Relaxed surfaces of K2AlH5 (P4/mmm)

Miller indices refer to the conventional cell with roughly a = 6.0 Å, c = 3.7 Å. A slab's termination, or an adsorbate's site, needn't be the most stable one. Unless it was free, the lattice is the bulk crystal's, which may come from another functional.

A (101) slab (8 Al, 40 H and 16 K atoms), relaxed in r2SCAN with the first 24 atoms held:
64
Lattice="5.8377 0 0 0 13.7334 0 0 0 26.9632" pbc="T T F"
H 1.225 4.849 11.746
H 4.613 4.849 11.746
H 1.225 11.715 11.746
H 4.613 11.715 11.746
K 0 0.374 12.391
Al 0 3.808 12.391
K 0 7.241 12.391
Al 0 10.674 12.391
H 1.225 2.766 13.036
H 4.613 2.766 13.036
H 1.225 9.633 13.036
H 4.613 9.633 13.036
H 0 4.759 13.928
K 2.919 4.759 13.928
H 0 11.626 13.928
K 2.919 11.626 13.928
H 1.225 6.753 14.82
H 4.613 6.753 14.82
H 1.225 13.619 14.82
H 4.613 13.619 14.82
K 0 2.278 15.465
Al 0 5.711 15.465
K 0 9.145 15.465
Al 0 12.578 15.465
H 0 0.92 7.751
K 2.919 1.229 7.834
H 0 7.786 7.751
K 2.919 8.095 7.834
H 1.246 2.998 8.714
H 4.592 2.998 8.715
H 1.246 9.865 8.715
H 4.593 9.865 8.715
Al 0 1.884 9.218
Al 0 8.751 9.218
K 0 5.295 9.383
K 0 12.162 9.383
H 1.238 0.859 9.927
H 4.6 0.859 9.927
H 1.238 7.726 9.927
H 4.6 7.726 9.927
K 2.919 2.821 10.923
H 0 2.853 10.863
H 0 9.719 10.863
K 2.919 9.687 10.923
H 1.236 4.634 16.096
H 4.595 4.614 16.102
H 1.242 11.481 16.102
H 4.602 11.501 16.096
H 5.828 6.6 16.946
K 2.906 6.788 16.921
H 0.01 13.467 16.946
K 2.931 13.655 16.921
H 1.324 1.979 17.794
H 4.514 8.847 17.792
H 4.673 1.506 18.483
K 5.812 4.524 18.548
H 1.163 8.369 18.488
K 0.024 11.39 18.549
Al 0.384 1.375 19
Al 5.451 8.241 19
H 4.921 6.78 19.464
H 0.908 13.647 19.467
H 0.538 2.478 20.187
H 5.294 9.343 20.187

A (111) slab (8 Al, 40 H and 16 K atoms), relaxed in r2SCAN:
64
Lattice="6.8667 0 0 3.0591 13.195 0 0 0 26.4393" pbc="T T F"
H 4.537 7 7.748
H 2.433 8.744 7.81
H 6.127 0.394 7.926
H 3.977 2.016 8.01
Al 3.438 7.814 8.683
K 4.107 4.335 8.932
Al 5.108 1.211 9.013
K 1.626 1.341 9.064
K 6.896 8.03 9.084
H 6.078 2.668 9.151
K 8.953 11.302 9.225
H 7.03 13.097 9.261
H 2.597 6.583 9.353
H 4.445 8.686 9.607
H 6.034 0.556 10.38
H 4.017 2.141 10.495
H 2.072 8.792 10.507
H 2.03 3.684 10.645
H 6.922 10.222 10.726
H 2.015 1.515 11.848
K 6.514 2.781 11.796
Al 3.09 2.869 11.78
H 4.132 4.31 11.754
H 6.936 8.021 11.81
Al 8.017 9.434 11.846
K 2.103 6.125 11.921
H 9.02 10.844 11.911
K 7.087 12.791 11.902
K 4.569 9.514 12.014
H 4.105 2.139 12.985
H 2.166 8.633 13.015
H 2.157 3.674 13.178
H 7.021 10.084 13.261
H 7.011 5.125 13.424
H 5.072 11.619 13.454
K 4.609 4.244 14.426
K 2.091 0.967 14.537
H 7.024 2.914 14.528
K 7.074 7.633 14.518
Al 1.16 4.324 14.593
H 2.241 5.737 14.63
K 2.664 10.977 14.643
H 7.163 12.243 14.591
H 5.045 9.448 14.685
Al 6.088 10.889 14.66
H 2.255 3.536 15.713
H 7.147 10.074 15.794
H 7.105 4.966 15.932
H 5.161 11.617 15.944
H 0.084 0.007 16.059
H 4.732 5.072 16.832
H 6.581 7.175 17.086
H 2.147 0.661 17.178
K 7.091 2.456 17.215
H 3.099 11.09 17.288
K 2.281 5.728 17.355
K 7.552 12.417 17.376
Al 4.069 12.547 17.427
K 5.07 9.423 17.507
Al 5.74 5.944 17.756
H 5.2 11.742 18.429
H 6.858 0.169 18.514
H 6.745 5.015 18.63
H 4.64 6.758 18.691

A (101) slab (8 Al, 40 H and 16 K atoms), relaxed in r2SCAN:
64
Lattice="5.8377 0 0 0 13.7334 0 0 0 27.8552" pbc="T T F"
H 0 0.933 7.755
K 2.919 1.266 7.796
H 1.243 2.999 8.739
H 4.595 2.999 8.739
H 1.199 9.93 8.755
H 4.639 9.93 8.755
Al 0 1.885 9.217
K 0 12.225 9.32
K 0 5.283 9.366
Al 0 8.925 9.403
H 1.18 7.718 9.735
H 4.657 7.718 9.735
H 1.237 0.862 9.931
H 4.6 0.862 9.931
K 2.919 9.571 10.725
H 0 2.842 10.884
K 2.919 2.831 10.926
H 0 9.598 10.953
H 1.218 11.665 11.716
H 4.619 11.665 11.716
H 1.224 4.85 11.767
H 4.614 4.85 11.767
K 0 0.383 12.367
Al 0 3.782 12.39
K 0 7.223 12.377
Al 0 10.668 12.431
H 1.227 2.767 13.074
H 4.611 2.767 13.074
H 1.222 9.619 13.063
H 4.615 9.619 13.063
H 0 4.751 13.939
H 0 11.634 13.916
K 2.919 11.618 13.883
K 2.919 4.768 13.972
H 1.222 6.766 14.792
H 4.615 6.766 14.792
H 1.227 13.619 14.782
H 4.611 13.619 14.782
Al 0 5.718 15.425
K 0 2.27 15.488
K 0 9.162 15.478
Al 0 12.603 15.465
H 1.218 4.721 16.139
H 4.619 4.721 16.139
H 1.224 11.536 16.089
H 4.614 11.536 16.089
H 0 6.788 16.902
K 2.919 13.555 16.93
H 0 13.544 16.971
K 2.919 6.815 17.13
H 1.237 1.791 17.924
H 4.6 1.791 17.924
H 1.18 8.668 18.12
H 4.657 8.668 18.12
K 0 4.161 18.535
Al 0 7.461 18.452
K 0 11.102 18.49
Al 0 0.767 18.638
H 1.199 6.456 19.101
H 4.639 6.456 19.101
H 1.243 13.386 19.117
H 4.595 13.386 19.117
K 2.919 1.386 20.059
H 0 1.719 20.101

A (100) slab (6 Al, 30 H and 12 K atoms), relaxed in r2SCAN:
48
Lattice="6.8667 0 0 3.0591 6.1476 0 0 0 33.0731" pbc="T T F"
K 4.011 4.611 8.079
H 1.085 0.595 9.475
H 3.878 2.478 9.475
H 5.979 3.78 9.475
H 8.909 5.441 9.475
K 3.458 0.015 10.718
Al 6.857 0.015 10.696
H 5.915 1.537 10.702
Al 4.972 3.059 10.696
K 8.372 3.058 10.718
H 4.011 4.611 10.721
H 1.03 0.66 11.924
H 3.933 2.413 11.924
H 6.013 3.702 11.924
H 8.876 5.52 11.924
K 5.915 1.537 13.621
K 4.011 4.611 13.612
H 1.042 0.643 15.312
H 3.921 2.43 15.312
H 6.003 3.72 15.312
H 8.885 5.501 15.312
Al 0 0 16.537
K 3.433 0 16.537
H 5.915 1.537 16.534
K 1.53 3.074 16.537
Al 4.963 3.074 16.537
H 4.011 4.611 16.54
H 1.04 0.646 17.761
H 3.923 2.428 17.761
H 6.005 3.717 17.761
H 8.884 5.504 17.761
K 5.915 1.537 19.461
K 4.011 4.611 19.452
H 1.05 0.628 21.149
H 3.913 2.446 21.149
H 5.993 3.734 21.149
H 8.896 5.487 21.149
H 5.915 1.537 22.352
K 1.554 3.089 22.355
Al 4.953 3.089 22.377
H 4.011 4.611 22.371
Al 3.069 6.132 22.377
K 6.468 6.132 22.355
H 1.017 0.706 23.598
H 3.946 2.367 23.598
H 6.048 3.669 23.598
H 8.841 5.552 23.598
K 5.915 1.537 24.994

A (211) slab (5 Al, 25 H and 10 K atoms), relaxed in r2SCAN with the first 14 atoms held:
40
Lattice="6.8667 0 0 3.0591 8.4777 0 0 0 26.6906" pbc="T T F"
H 5.077 7.605 11.673
H 6.981 3.043 12.013
H 2.107 1.553 12.287
K 7.07 5.792 12.287
H 4.1 0.062 12.561
H 2.196 3.978 12.901
Al 1.155 2.667 13.345
K 4.589 2.667 13.345
H 6.981 1.356 13.789
H 5.077 5.272 14.13
H 7.07 3.782 14.404
K 5.166 8.02 14.404
H 2.196 2.291 14.677
H 7.159 6.207 15.018
H 7.048 6.992 7.839
K 4.213 0.991 8.171
H 2.307 5.342 8.227
H 9.158 7.887 8.741
Al 8.169 6.462 9.038
K 4.685 6.617 9.11
H 7.004 5.31 9.636
H 2.04 0.826 9.839
H 7.08 7.816 10.185
K 2.013 3.541 10.269
H 9.078 6.246 10.53
H 4.104 1.777 10.74
Al 3.084 0.409 11.205
K 6.492 0.331 11.266
K 2.695 4.844 15.454
Al 6.053 4.952 15.511
H 5.074 3.556 15.844
K 6.976 2.041 16.525
H 5.13 6.03 16.467
H 7.187 4.54 16.788
H 1.73 0.044 17.143
H 2.684 6.828 17.051
K 7.068 6.876 17.934
Al 3.735 7.608 18.011
H 6.532 0.241 18.696
H 4.537 6.752 19.113
